Relaxed structures from a DFT study of the C54 TiSi2(001) / 4 atomic planes of hcp Ti(0001) / bcc Mo(110) junction

They can include metastable forms and reference structures, such as a clean host or a free molecule. Learned potentials proposed many of the starting structures, and made any amorphous part.

The stack (Mo105Si72Ti112), relaxed in r2SCAN under constraints:
289
Lattice="12.8294 0 0 6.2543 11.1987 0 0 0 43" pbc="T T F"
Ti 6.415 0 6.504
Si 9.186 0.538 6.5
Si 11.868 1.062 6.5
Ti 1.81 1.6 6.504
Si 4.581 2.138 6.5
Si 7.263 2.662 6.5
Ti 10.034 3.2 6.504
Si 12.805 3.737 6.5
Si 2.659 4.262 6.5
Ti 5.43 4.799 6.504
Si 8.2 5.337 6.5
Si 10.883 5.861 6.5
Ti 13.654 6.399 6.504
Si 16.425 6.937 6.5
Si 6.278 7.461 6.5
Ti 9.049 7.999 6.504
Si 11.82 8.537 6.5
Si 14.503 9.061 6.5
Ti 17.274 9.599 6.504
Si 7.215 10.137 6.5
Si 9.898 10.661 6.5
Ti 0 0 8.613
Si 2.771 0.538 8.617
Si 5.454 1.062 8.617
Ti 8.225 1.6 8.613
Si 10.995 2.138 8.617
Si 13.678 2.662 8.617
Ti 3.62 3.2 8.613
Si 6.391 3.737 8.617
Si 9.073 4.262 8.617
Ti 11.844 4.799 8.613
Si 14.615 5.337 8.617
Si 4.468 5.861 8.617
Ti 7.239 6.399 8.613
Si 10.01 6.937 8.617
Si 12.693 7.461 8.617
Ti 15.464 7.999 8.613
Si 5.406 8.537 8.617
Si 8.088 9.061 8.617
Ti 10.859 9.599 8.613
Si 13.63 10.137 8.617
Si 16.313 10.661 8.617
Ti 10.544 0.797 10.738
Si 3.21 1.799 10.732
Si 8.668 3.009 10.715
Si 11.465 3.375 10.701
Ti 14.17 4.001 10.734
Ti 9.551 5.585 10.712
Si 12.237 6.204 10.701
Si 7.655 7.773 10.69
Si 5.822 9.824 10.698
Si 7.727 0.26 10.774
Si 13.349 1.293 10.799
Ti 5.931 2.413 10.774
Si 4.125 4.537 10.787
Si 6.736 5.071 10.787
Si 14.966 6.667 10.774
Ti 4.908 7.209 10.773
Si 10.386 8.277 10.779
Ti 13.146 8.787 10.755
Si 15.929 9.354 10.782
Ti 8.564 10.392 10.757
Si 11.34 10.941 10.789
Si 9.47 1.961 12.74
Si 2.435 2.892 12.742
Si 10.659 4.409 12.724
Si 13.113 5.242 12.744
Si 8.48 6.687 12.688
Si 12.267 9.876 12.837
Si 17.77 10.723 12.751
Si 1.437 0.25 12.917
Si 6.935 1.422 12.896
Ti 12.375 2.339 12.924
Ti 15.926 5.591 12.932
Si 5.872 6.183 12.904
Ti 11.286 7.179 12.915
Si 14.083 7.767 12.925
Si 16.694 8.199 12.899
Ti 6.726 8.811 12.851
Si 9.385 9.221 12.857
Ti 4.164 0.796 12.955
Si 4.993 3.457 12.978
Ti 7.781 4.048 12.957
Ti 14.967 10.485 12.98
Si 10.817 0.895 14.495
Si 13.688 3.895 14.531
Si 9.918 5.637 14.521
Ti 8.64 7.773 14.943
Si 10.767 9.51 14.899
Ti 12.702 11.189 14.904
Ti 2.137 1.728 14.966
Ti 10.041 3.199 14.984
Ti 5.463 4.936 15.043
Ti 13.705 6.362 15.039
Ti 16.779 9.627 15.022
Ti 6.313 10.856 14.964
Si 14.207 9.047 15.148
Si 4.853 2.108 15.18
Si 7.336 2.597 15.17
Si 16.377 6.959 15.194
Si 6.06 8.009 15.243
Si 3.012 4.391 15.328
Si 8.816 0.605 15.615
Si 7.937 4.92 15.556
Si 8.563 10.347 15.647
Si 11.266 7.243 15.706
Si 12.488 2.198 15.771
Si 11.848 4.771 15.983
Ti 4.156 0.175 16.861
Ti 12.425 9.239 17.101
Ti 11.068 0.488 17.197
Ti 14.106 4.106 17.217
Ti 6.485 1.208 17.31
Ti 9.67 5.534 17.266
Ti 7.015 6.7 17.331
Ti 14.793 7.632 17.272
Ti 9.705 8.551 17.343
Ti 1.246 1.038 17.418
Ti 3.753 2.866 17.364
Ti 17.414 8.232 17.362
Ti 8.953 2.54 17.455
Ti 6.494 3.951 17.513
Ti 3.825 5.604 17.516
Ti 6.899 9.556 17.491
Ti 14.819 10.392 17.673
Ti 11.522 3.228 17.927
Ti 12.219 6.359 17.892
Ti 11.647 10.758 19.503
Ti 2.92 1.278 19.631
Ti 8.585 6.768 19.603
Ti 16.714 10.003 19.622
Ti 12.883 0.133 19.694
Ti 5.486 2.493 19.665
Ti 13.439 2.955 19.734
Ti 8.298 3.888 19.681
Ti 5.791 5.501 19.66
Ti 16.217 7.267 19.749
Ti 6.109 8.281 19.75
Ti 13.751 8.786 19.727
Ti 8.781 9.677 19.701
Ti 7.864 0.94 19.764
Ti 10.479 1.631 19.823
Ti 3.133 4.181 19.785
Ti 13.79 5.896 19.792
Ti 11.117 7.999 19.791
Ti 10.866 4.93 19.945
Ti 14.958 10.387 21.93
Ti 9.873 10.988 21.912
Ti 6.179 1.045 22.011
Ti 1.214 1.438 22.015
Ti 3.844 2.687 22.036
Ti 11.667 3.149 21.992
Ti 6.511 3.925 21.991
Ti 9.128 5.243 22.036
Ti 4.157 5.645 22.01
Ti 6.852 6.838 22.02
Ti 9.482 8.094 22.014
Ti 12.176 9.39 22.023
Ti 7.122 9.765 22.023
Ti 11.283 0.223 22.078
Ti 8.927 2.337 22.058
Ti 14.222 4.42 22.086
Ti 11.997 6.448 22.051
Ti 14.62 7.324 22.092
Ti 17.248 8.546 22.077
Ti 7.9 0.746 24.219
Ti 10.88 4.8 24.179
Ti 0.098 0.017 24.332
Ti 2.832 1.353 24.314
Ti 10.532 1.697 24.347
Ti 5.562 2.688 24.346
Ti 8.205 3.91 24.337
Ti 3.097 4.203 24.324
Ti 5.826 5.536 24.311
Ti 11.184 7.974 24.32
Ti 6.091 8.388 24.331
Ti 13.833 8.877 24.253
Ti 8.816 9.733 24.317
Ti 11.49 10.998 24.331
Ti 13.211 2.85 24.355
Ti 13.485 5.79 24.391
Ti 8.524 6.863 24.354
Ti 16.211 7.019 24.376
Ti 16.455 9.906 24.351
Mo 9.132 0.102 26.625
Mo 1.479 0.63 26.588
Mo 6.629 1.096 26.635
Mo 4.181 2.168 26.593
Mo 9.385 2.735 26.613
Mo 14.588 3.327 26.604
Mo 6.882 3.75 26.642
Mo 12.13 4.378 26.635
Mo 4.463 4.875 26.59
Mo 9.638 5.375 26.616
Mo 7.168 6.42 26.603
Mo 12.39 7.019 26.628
Mo 4.746 7.581 26.602
Mo 7.446 9.126 26.589
Mo 12.637 9.655 26.611
Mo 17.856 10.272 26.618
Mo 10.152 10.678 26.611
Mo 11.887 1.729 26.66
Mo 14.877 5.997 26.654
Mo 9.872 8.019 26.652
Mo 15.135 8.656 26.654
Mo 2.837 1.408 28.839
Mo 3.105 4.075 28.846
Mo 5.83 5.675 28.845
Mo 6.096 8.343 28.84
Mo 8.821 9.94 28.847
Mo 5.296 0.327 28.861
Mo 10.474 0.896 28.886
Mo 8.02 1.929 28.9
Mo 13.208 2.484 28.862
Mo 5.562 3.002 28.852
Mo 10.746 3.554 28.905
Mo 8.291 4.592 28.872
Mo 13.47 5.159 28.877
Mo 11.012 6.2 28.908
Mo 16.202 6.746 28.859
Mo 8.556 7.265 28.855
Mo 13.737 7.826 28.9
Mo 11.283 8.859 28.888
Mo 16.465 9.424 28.868
Mo 14.005 10.478 28.91
Mo 6.365 11.01 28.85
Mo 9.119 0.073 31.132
Mo 1.474 0.609 31.114
Mo 6.65 1.15 31.13
Mo 11.849 1.674 31.126
Mo 4.196 2.206 31.114
Mo 9.381 2.745 31.131
Mo 14.573 3.277 31.115
Mo 6.919 3.812 31.122
Mo 12.114 4.338 31.132
Mo 4.466 4.874 31.115
Mo 9.645 5.416 31.131
Mo 14.842 5.941 31.122
Mo 7.188 6.474 31.116
Mo 12.377 7.008 31.132
Mo 4.736 7.544 31.115
Mo 9.912 8.081 31.126
Mo 15.109 8.605 31.13
Mo 7.458 9.139 31.114
Mo 12.64 9.681 31.132
Mo 17.835 10.209 31.118
Mo 10.181 10.743 31.118
Mo 5.294 0.343 33.381
Mo 10.479 0.877 33.381
Mo 2.835 1.41 33.381
Mo 8.02 1.943 33.381
Mo 13.205 2.476 33.381
Mo 5.561 3.01 33.381
Mo 10.746 3.543 33.381
Mo 3.102 4.076 33.381
Mo 8.287 4.609 33.381
Mo 13.472 5.143 33.381
Mo 5.828 5.676 33.381
Mo 11.013 6.209 33.381
Mo 16.199 6.743 33.381
Mo 8.554 7.276 33.381
Mo 13.74 7.809 33.381
Mo 6.095 8.342 33.381
Mo 11.281 8.876 33.381
Mo 16.466 9.409 33.381
Mo 8.822 9.942 33.381
Mo 14.007 10.475 33.381
Mo 6.363 11.009 33.381
Mo 9.116 0.077 35.64
Mo 1.472 0.61 35.64
Mo 6.657 1.143 35.64
Mo 11.842 1.676 35.64
Mo 4.198 2.21 35.64
Mo 9.383 2.743 35.64
Mo 14.568 3.276 35.64
Mo 6.924 3.81 35.64
Mo 12.109 4.343 35.64
Mo 4.465 4.876 35.64
Mo 9.65 5.409 35.64
Mo 14.835 5.943 35.64
Mo 7.191 6.476 35.64
Mo 12.377 7.009 35.64
Mo 4.732 7.542 35.64
Mo 9.918 8.076 35.64
Mo 15.103 8.609 35.64
Mo 7.459 9.142 35.64
Mo 12.644 9.675 35.64
Mo 17.829 10.209 35.64
Mo 10.185 10.742 35.64

The stack (Mo105Si70Ti111), relaxed in r2SCAN under constraints:
286
Lattice="12.8294 0 0 6.2543 11.1987 0 0 0 43" pbc="T T F"
Ti 6.415 0 6.504
Si 9.186 0.538 6.5
Si 11.868 1.062 6.5
Ti 1.81 1.6 6.504
Si 4.581 2.138 6.5
Si 7.263 2.662 6.5
Ti 10.034 3.2 6.504
Si 12.805 3.737 6.5
Si 2.659 4.262 6.5
Ti 5.43 4.799 6.504
Si 8.2 5.337 6.5
Si 10.883 5.861 6.5
Ti 13.654 6.399 6.504
Si 16.425 6.937 6.5
Si 6.278 7.461 6.5
Ti 9.049 7.999 6.504
Si 11.82 8.537 6.5
Si 14.503 9.061 6.5
Ti 17.274 9.599 6.504
Si 7.215 10.137 6.5
Si 9.898 10.661 6.5
Ti 0 0 8.613
Si 2.771 0.538 8.617
Si 5.454 1.062 8.617
Ti 8.225 1.6 8.613
Si 10.995 2.138 8.617
Si 13.678 2.662 8.617
Ti 3.62 3.2 8.613
Si 6.391 3.737 8.617
Si 9.073 4.262 8.617
Ti 11.844 4.799 8.613
Si 14.615 5.337 8.617
Si 4.468 5.861 8.617
Ti 7.239 6.399 8.613
Si 10.01 6.937 8.617
Si 12.693 7.461 8.617
Ti 15.464 7.999 8.613
Si 5.406 8.537 8.617
Si 8.088 9.061 8.617
Ti 10.859 9.599 8.613
Si 13.63 10.137 8.617
Si 16.313 10.661 8.617
Ti 10.532 0.82 10.74
Si 13.31 1.328 10.742
Si 8.689 2.957 10.72
Si 11.391 3.452 10.741
Ti 14.162 3.989 10.749
Si 6.727 5.07 10.749
Ti 9.534 5.6 10.717
Si 10.384 8.254 10.736
Ti 8.56 10.382 10.736
Si 7.734 0.272 10.768
Si 3.154 1.854 10.764
Ti 5.924 2.42 10.751
Si 4.103 4.545 10.763
Si 12.353 6.125 10.76
Si 14.975 6.67 10.763
Ti 4.925 7.2 10.758
Si 7.701 7.763 10.755
Ti 13.154 8.806 10.763
Si 15.932 9.343 10.761
Si 5.796 9.859 10.762
Si 11.34 10.953 10.762
Si 1.434 0.325 12.784
Si 9.578 1.96 12.823
Ti 12.331 2.322 12.847
Ti 7.766 4.057 12.838
Si 10.553 4.58 12.79
Si 8.523 6.641 12.795
Si 16.743 8.206 12.843
Si 9.523 9.33 12.831
Si 17.619 10.843 12.795
Ti 4.122 0.787 12.93
Si 6.919 1.439 12.866
Si 2.314 2.962 12.871
Si 4.98 3.472 12.914
Si 13.189 4.966 12.897
Ti 15.928 5.581 12.893
Si 5.923 6.167 12.915
Ti 11.381 7.203 12.867
Si 14.097 7.769 12.913
Ti 6.702 8.81 12.929
Si 12.233 9.905 12.881
Ti 14.979 10.458 12.919
Si 6.264 11.072 14.74
Ti 9.371 7.759 14.816
Ti 6.505 0.138 14.933
Ti 1.975 1.566 14.934
Ti 10.043 3.445 14.897
Ti 16.918 9.58 14.926
Si 9.583 0.877 14.964
Si 12.859 3.489 14.988
Si 8.148 5.408 15.045
Ti 13.673 6.327 14.959
Si 11.796 8.671 15.037
Si 4.762 2.156 15.08
Si 7.408 2.842 15.052
Si 2.678 4.169 15.088
Ti 5.347 4.873 15.062
Si 11.123 5.805 15.063
Si 16.215 6.823 15.148
Si 5.79 7.516 15.068
Si 14.274 9.184 15.122
Si 9.805 10.497 15.062
Si 7.512 9.181 15.474
Ti 11.761 1.427 16.579
Ti 9.148 2.462 17.102
Ti 11.83 4.294 17.115
Ti 9.929 8.928 17.132
Ti 15.317 10.857 17.128
Ti 4.063 0.665 17.232
Ti 6.425 1.896 17.211
Ti 14.266 2.866 17.164
Ti 4.099 3.445 17.214
Ti 9.594 5.842 17.16
Ti 12.189 7.176 17.166
Ti 7.365 7.333 17.192
Ti 15.152 8.104 17.233
Ti 5.36 9.514 17.189
Ti 12.602 9.937 17.21
Ti 7.667 11.046 17.168
Ti 7.181 4.507 17.29
Ti 15.05 5.49 17.324
Ti 4.721 6.724 17.347
Ti 10.128 1.32 19.316
Ti 7.402 0.253 19.377
Ti 12.678 2.627 19.36
Ti 10.286 4.322 19.388
Ti 5.32 4.923 19.413
Ti 13.034 5.561 19.382
Ti 10.597 7.325 19.417
Ti 13.405 8.491 19.426
Ti 8.237 9.187 19.405
Ti 16.11 9.616 19.428
Ti 18.749 11.003 19.375
Ti 2.352 0.982 19.48
Ti 10.932 10.267 19.463
Ti 4.997 2.04 19.601
Ti 7.698 3.141 19.564
Ti 2.597 3.856 19.576
Ti 7.909 6.134 19.58
Ti 15.787 6.747 19.643
Ti 5.656 8.015 19.568
Ti 9.062 0.037 21.748
Ti 11.754 1.264 21.712
Ti 9.41 2.934 21.738
Ti 12.046 4.202 21.739
Ti 12.343 7.103 21.742
Ti 6.721 1.676 21.809
Ti 1.62 2.453 21.804
Ti 4.277 3.669 21.845
Ti 6.927 4.649 21.846
Ti 14.683 5.418 21.832
Ti 9.68 5.818 21.762
Ti 4.688 6.554 21.84
Ti 15.054 8.365 21.804
Ti 9.934 8.793 21.788
Ti 17.718 9.569 21.8
Ti 12.649 10.023 21.751
Ti 7.569 10.715 21.804
Ti 3.957 0.576 21.852
Ti 7.296 7.773 21.851
Ti 5.046 2.094 24.042
Ti 8.006 6.137 24.047
Ti 7.38 0.058 24.097
Ti 2.384 1.127 24.13
Ti 10.079 1.368 24.056
Ti 12.788 2.713 24.06
Ti 7.699 3.011 24.095
Ti 2.667 4.037 24.135
Ti 10.347 4.227 24.082
Ti 5.35 5.211 24.137
Ti 13.043 5.551 24.082
Ti 15.802 6.893 24.1
Ti 10.638 7.139 24.07
Ti 5.663 8.205 24.135
Ti 13.338 8.387 24.074
Ti 8.328 9.306 24.087
Ti 16.066 9.737 24.094
Ti 10.987 10.14 24.063
Ti 18.782 11.075 24.082
Mo 11.436 2.042 26.341
Mo 11.716 4.749 26.35
Mo 8.736 0.5 26.359
Mo 1.021 0.913 26.398
Mo 6.276 1.547 26.4
Mo 3.757 2.542 26.419
Mo 9.019 3.173 26.397
Mo 14.131 3.588 26.366
Mo 6.519 4.181 26.391
Mo 4.003 5.189 26.438
Mo 9.279 5.827 26.407
Mo 14.414 6.29 26.355
Mo 6.759 6.818 26.408
Mo 11.999 7.442 26.371
Mo 17.118 7.846 26.386
Mo 9.524 8.464 26.388
Mo 14.704 8.997 26.352
Mo 7.004 9.461 26.434
Mo 12.281 10.101 26.412
Mo 17.406 10.538 26.356
Mo 9.766 11.1 26.39
Mo 12.524 0.182 28.62
Mo 10.069 1.25 28.605
Mo 2.427 1.766 28.642
Mo 7.609 2.331 28.64
Mo 12.794 2.847 28.605
Mo 10.338 3.92 28.612
Mo 2.689 4.442 28.632
Mo 13.06 5.517 28.602
Mo 10.603 6.596 28.627
Mo 15.784 7.115 28.619
Mo 13.33 8.184 28.611
Mo 5.685 8.704 28.636
Mo 16.054 9.781 28.606
Mo 13.596 10.858 28.622
Mo 4.884 0.722 28.677
Mo 5.154 3.371 28.678
Mo 7.878 4.992 28.67
Mo 5.422 6.031 28.657
Mo 8.146 7.645 28.681
Mo 10.87 9.263 28.655
Mo 8.415 10.299 28.664
Mo 8.71 0.453 30.881
Mo 1.055 0.987 30.887
Mo 6.253 1.512 30.898
Mo 11.431 2.054 30.879
Mo 3.782 2.591 30.899
Mo 8.979 3.114 30.888
Mo 14.153 3.651 30.882
Mo 6.517 4.183 30.899
Mo 11.702 4.72 30.879
Mo 4.048 5.255 30.894
Mo 9.248 5.778 30.895
Mo 14.423 6.318 30.881
Mo 6.779 6.856 30.9
Mo 11.972 7.383 30.884
Mo 17.146 7.918 30.885
Mo 9.512 8.446 30.897
Mo 14.694 8.987 30.88
Mo 7.042 9.523 30.896
Mo 12.24 10.045 30.892
Mo 17.415 10.584 30.88
Mo 9.774 11.12 30.899
Mo 12.529 0.188 33.147
Mo 4.885 0.722 33.147
Mo 10.07 1.255 33.147
Mo 2.426 1.788 33.147
Mo 7.612 2.321 33.147
Mo 12.797 2.855 33.147
Mo 5.153 3.388 33.147
Mo 10.338 3.921 33.147
Mo 2.694 4.454 33.147
Mo 7.879 4.988 33.147
Mo 13.064 5.521 33.147
Mo 5.42 6.054 33.147
Mo 10.605 6.588 33.147
Mo 15.79 7.121 33.147
Mo 8.146 7.654 33.147
Mo 13.331 8.187 33.147
Mo 5.687 8.721 33.147
Mo 10.872 9.254 33.147
Mo 16.057 9.787 33.147
Mo 8.413 10.32 33.147
Mo 13.599 10.854 33.147
Mo 8.707 0.455 35.407
Mo 1.063 0.988 35.407
Mo 6.248 1.521 35.407
Mo 11.434 2.055 35.407
Mo 3.789 2.588 35.407
Mo 8.975 3.121 35.407
Mo 14.16 3.655 35.407
Mo 6.516 4.188 35.407
Mo 11.701 4.721 35.407
Mo 4.057 5.254 35.407
Mo 9.242 5.788 35.407
Mo 14.427 6.321 35.407
Mo 6.783 6.854 35.407
Mo 11.968 7.387 35.407
Mo 17.153 7.921 35.407
Mo 9.509 8.454 35.407
Mo 14.694 8.987 35.407
Mo 7.05 9.521 35.407
Mo 12.235 10.054 35.407
Mo 17.421 10.587 35.407
Mo 9.776 11.12 35.407

The stack (Mo105Si74Ti113), relaxed in r2SCAN under constraints:
292
Lattice="12.8294 0 0 6.2543 11.1987 0 0 0 43" pbc="T T F"
Ti 6.415 0 6.504
Si 9.186 0.538 6.5
Si 11.868 1.062 6.5
Ti 1.81 1.6 6.504
Si 4.581 2.138 6.5
Si 7.263 2.662 6.5
Ti 10.034 3.2 6.504
Si 12.805 3.737 6.5
Si 2.659 4.262 6.5
Ti 5.43 4.799 6.504
Si 8.2 5.337 6.5
Si 10.883 5.861 6.5
Ti 13.654 6.399 6.504
Si 16.425 6.937 6.5
Si 6.278 7.461 6.5
Ti 9.049 7.999 6.504
Si 11.82 8.537 6.5
Si 14.503 9.061 6.5
Ti 17.274 9.599 6.504
Si 7.215 10.137 6.5
Si 9.898 10.661 6.5
Ti 0 0 8.613
Si 2.771 0.538 8.617
Si 5.454 1.062 8.617
Ti 8.225 1.6 8.613
Si 10.995 2.138 8.617
Si 13.678 2.662 8.617
Ti 3.62 3.2 8.613
Si 6.391 3.737 8.617
Si 9.073 4.262 8.617
Ti 11.844 4.799 8.613
Si 14.615 5.337 8.617
Si 4.468 5.861 8.617
Ti 7.239 6.399 8.613
Si 10.01 6.937 8.617
Si 12.693 7.461 8.617
Ti 15.464 7.999 8.613
Si 5.406 8.537 8.617
Si 8.088 9.061 8.617
Ti 10.859 9.599 8.613
Si 13.63 10.137 8.617
Si 16.313 10.661 8.617
Si 3.192 1.818 10.706
Si 8.692 2.984 10.741
Si 11.429 3.4 10.724
Ti 14.151 3.998 10.742
Ti 9.547 5.593 10.742
Si 12.27 6.192 10.732
Si 15.038 6.61 10.724
Ti 4.927 7.192 10.715
Si 7.654 7.769 10.737
Ti 13.145 8.805 10.742
Si 5.834 9.824 10.723
Ti 8.558 10.405 10.749
Si 11.303 10.975 10.709
Si 7.761 0.254 10.792
Ti 10.556 0.805 10.755
Si 13.333 1.308 10.814
Ti 5.947 2.386 10.771
Si 4.105 4.498 10.78
Si 6.812 5.041 10.777
Si 10.36 8.304 10.809
Si 15.885 9.367 10.768
Si 5.632 5.904 12.743
Si 8.615 6.78 12.747
Si 14.026 7.558 12.731
Si 16.922 8.346 12.744
Si 9.502 1.956 12.8
Si 2.399 2.874 12.761
Si 10.599 4.43 12.792
Si 13.028 5.1 12.811
Si 12.119 10.004 12.775
Si 17.89 10.857 12.794
Si 1.473 0.292 12.925
Ti 4.189 0.808 12.874
Si 6.998 1.399 12.91
Si 4.945 3.388 12.936
Ti 15.857 5.502 12.919
Ti 6.717 8.806 12.927
Si 9.44 9.389 12.916
Ti 12.372 2.384 12.956
Ti 7.756 4.005 13.007
Ti 11.308 7.236 12.959
Ti 14.992 10.41 13.009
Si 10.839 0.935 14.595
Si 14.085 3.984 14.614
Si 6.808 6.7 14.565
Si 15.717 7.514 14.581
Si 12.809 8.699 14.603
Si 9.984 5.696 14.668
Ti 12.967 11.171 14.949
Ti 2.239 1.687 15.024
Ti 13.593 6.39 15.035
Ti 8.855 7.95 15.009
Ti 17.049 9.561 14.973
Ti 10.706 9.944 15.039
Ti 10.047 3.246 15.068
Ti 5.465 4.678 15.076
Ti 6.419 11.149 15.054
Si 7.25 2.565 15.294
Si 4.762 1.567 15.403
Si 7.963 4.825 15.701
Si 14.694 9.428 15.736
Si 8.9 0.73 15.83
Si 12.541 2.393 15.791
Si 3.079 5.207 15.758
Si 6.53 8.805 15.788
Si 11.228 7.392 15.902
Si 11.87 4.823 16.022
Si 4.772 7.065 16
Si 8.541 10.458 16.04
Ti 11.164 0.654 17.326
Ti 14.173 4.254 17.317
Ti 12.62 9.151 17.321
Ti 9.663 5.544 17.438
Ti 7.002 6.789 17.401
Ti 15.079 7.365 17.392
Ti 6.443 1.196 17.476
Ti 3.853 2.926 17.456
Ti 1.228 1.378 17.631
Ti 8.999 2.598 17.62
Ti 3.968 0.078 17.664
Ti 6.631 3.995 17.732
Ti 9.798 8.5 17.687
Ti 17.584 8.888 17.741
Ti 11.602 3.343 18.019
Ti 4.362 5.712 18.025
Ti 12.284 6.344 17.995
Ti 15.069 10.541 17.982
Ti 7.311 9.714 18.075
Ti 5.561 2.594 19.817
Ti 8.703 6.901 19.819
Ti 11.908 10.814 19.76
Ti 13.024 0.368 19.949
Ti 2.987 1.458 19.884
Ti 13.485 3.21 19.946
Ti 8.487 3.916 19.915
Ti 13.999 6.082 19.945
Ti 13.986 8.873 19.893
Ti 7.995 1.107 19.981
Ti 10.622 1.837 20.026
Ti 3.237 4.257 19.954
Ti 6.144 5.547 20.033
Ti 16.398 7.488 19.982
Ti 11.358 8.056 19.985
Ti 6.245 8.297 20.034
Ti 9.118 9.816 20.048
Ti 16.937 10.228 20.017
Ti 11.023 5.023 20.114
Ti 15.076 10.532 22.149
Ti 6.338 1.18 22.245
Ti 9.29 5.347 22.244
Ti 4.285 5.783 22.191
Ti 12.361 9.493 22.239
Ti 7.252 9.924 22.191
Ti 10.065 11.153 22.239
Ti 11.464 0.43 22.343
Ti 1.348 1.602 22.27
Ti 9.12 2.44 22.319
Ti 4.019 2.859 22.264
Ti 11.799 3.34 22.29
Ti 6.722 3.98 22.254
Ti 14.42 4.566 22.295
Ti 12.159 6.526 22.265
Ti 7.065 6.987 22.294
Ti 14.771 7.529 22.317
Ti 9.701 8.169 22.276
Ti 17.431 8.666 22.364
Ti 8.079 0.937 24.477
Ti 11.04 5.003 24.451
Ti 5.971 5.645 24.534
Ti 14.014 9.067 24.494
Ti 8.969 9.834 24.536
Ti 0.276 0.129 24.577
Ti 3.01 1.476 24.556
Ti 10.727 1.871 24.614
Ti 5.723 2.79 24.586
Ti 13.394 2.992 24.599
Ti 8.393 4.06 24.591
Ti 3.275 4.326 24.559
Ti 13.672 5.945 24.61
Ti 8.717 6.968 24.61
Ti 16.377 7.133 24.611
Ti 11.386 8.13 24.557
Ti 6.278 8.513 24.578
Ti 16.625 10.047 24.596
Ti 11.677 11.106 24.584
Mo 1.655 0.716 26.833
Mo 4.353 2.255 26.837
Mo 4.637 4.964 26.827
Mo 7.338 6.503 26.842
Mo 4.921 7.665 26.847
Mo 7.622 9.212 26.83
Mo 10.322 10.757 26.849
Mo 9.301 0.171 26.866
Mo 6.794 1.168 26.885
Mo 12.065 1.804 26.919
Mo 9.545 2.806 26.87
Mo 1.935 3.411 26.853
Mo 7.053 3.826 26.876
Mo 12.301 4.45 26.876
Mo 9.8 5.444 26.879
Mo 15.05 6.074 26.902
Mo 12.556 7.088 26.865
Mo 10.048 8.095 26.889
Mo 15.307 8.727 26.899
Mo 12.802 9.726 26.866
Mo 18.032 10.35 26.869
Mo 5.469 0.404 29.104
Mo 10.647 0.969 29.14
Mo 3.01 1.484 29.083
Mo 8.193 2.003 29.141
Mo 13.381 2.562 29.111
Mo 5.734 3.081 29.093
Mo 3.278 4.151 29.094
Mo 8.463 4.668 29.115
Mo 13.642 5.236 29.125
Mo 6.004 5.751 29.086
Mo 16.376 6.822 29.105
Mo 8.729 7.344 29.098
Mo 6.269 8.418 29.086
Mo 11.455 8.934 29.125
Mo 16.638 9.501 29.116
Mo 8.995 10.016 29.088
Mo 6.539 11.084 29.099
Mo 10.92 3.626 29.158
Mo 11.186 6.274 29.152
Mo 13.911 7.899 29.15
Mo 14.179 10.549 29.157
Mo 9.292 0.147 31.378
Mo 1.649 0.684 31.359
Mo 6.824 1.223 31.373
Mo 12.023 1.746 31.374
Mo 4.371 2.28 31.358
Mo 9.554 2.82 31.377
Mo 1.919 3.35 31.361
Mo 7.094 3.886 31.365
Mo 12.288 4.411 31.378
Mo 4.641 4.949 31.359
Mo 9.819 5.49 31.375
Mo 15.016 6.014 31.369
Mo 7.363 6.548 31.359
Mo 12.55 7.083 31.376
Mo 4.911 7.618 31.36
Mo 10.086 8.154 31.369
Mo 15.283 8.678 31.376
Mo 7.633 9.214 31.359
Mo 12.813 9.755 31.377
Mo 18.009 10.281 31.365
Mo 10.355 10.816 31.361
Mo 5.468 0.416 33.625
Mo 10.654 0.949 33.625
Mo 3.009 1.482 33.625
Mo 8.195 2.015 33.625
Mo 13.38 2.549 33.625
Mo 5.736 3.082 33.625
Mo 10.921 3.615 33.625
Mo 3.277 4.149 33.625
Mo 8.462 4.682 33.625
Mo 13.647 5.215 33.625
Mo 6.003 5.748 33.625
Mo 11.188 6.282 33.625
Mo 16.373 6.815 33.625
Mo 8.729 7.348 33.625
Mo 13.914 7.881 33.625
Mo 6.27 8.415 33.625
Mo 11.455 8.948 33.625
Mo 16.641 9.481 33.625
Mo 8.996 10.014 33.625
Mo 14.182 10.548 33.625
Mo 6.537 11.081 33.625
Mo 9.29 0.149 35.885
Mo 1.646 0.682 35.885
Mo 6.832 1.216 35.885
Mo 12.017 1.749 35.885
Mo 4.373 2.282 35.885
Mo 9.558 2.815 35.885
Mo 1.914 3.349 35.885
Mo 7.099 3.882 35.885
Mo 12.284 4.415 35.885
Mo 4.64 4.948 35.885
Mo 9.825 5.482 35.885
Mo 15.01 6.015 35.885
Mo 7.366 6.548 35.885
Mo 12.551 7.082 35.885
Mo 4.907 7.615 35.885
Mo 10.092 8.148 35.885
Mo 15.277 8.681 35.885
Mo 7.633 9.215 35.885
Mo 12.819 9.748 35.885
Mo 18.004 10.281 35.885
Mo 10.36 10.814 35.885
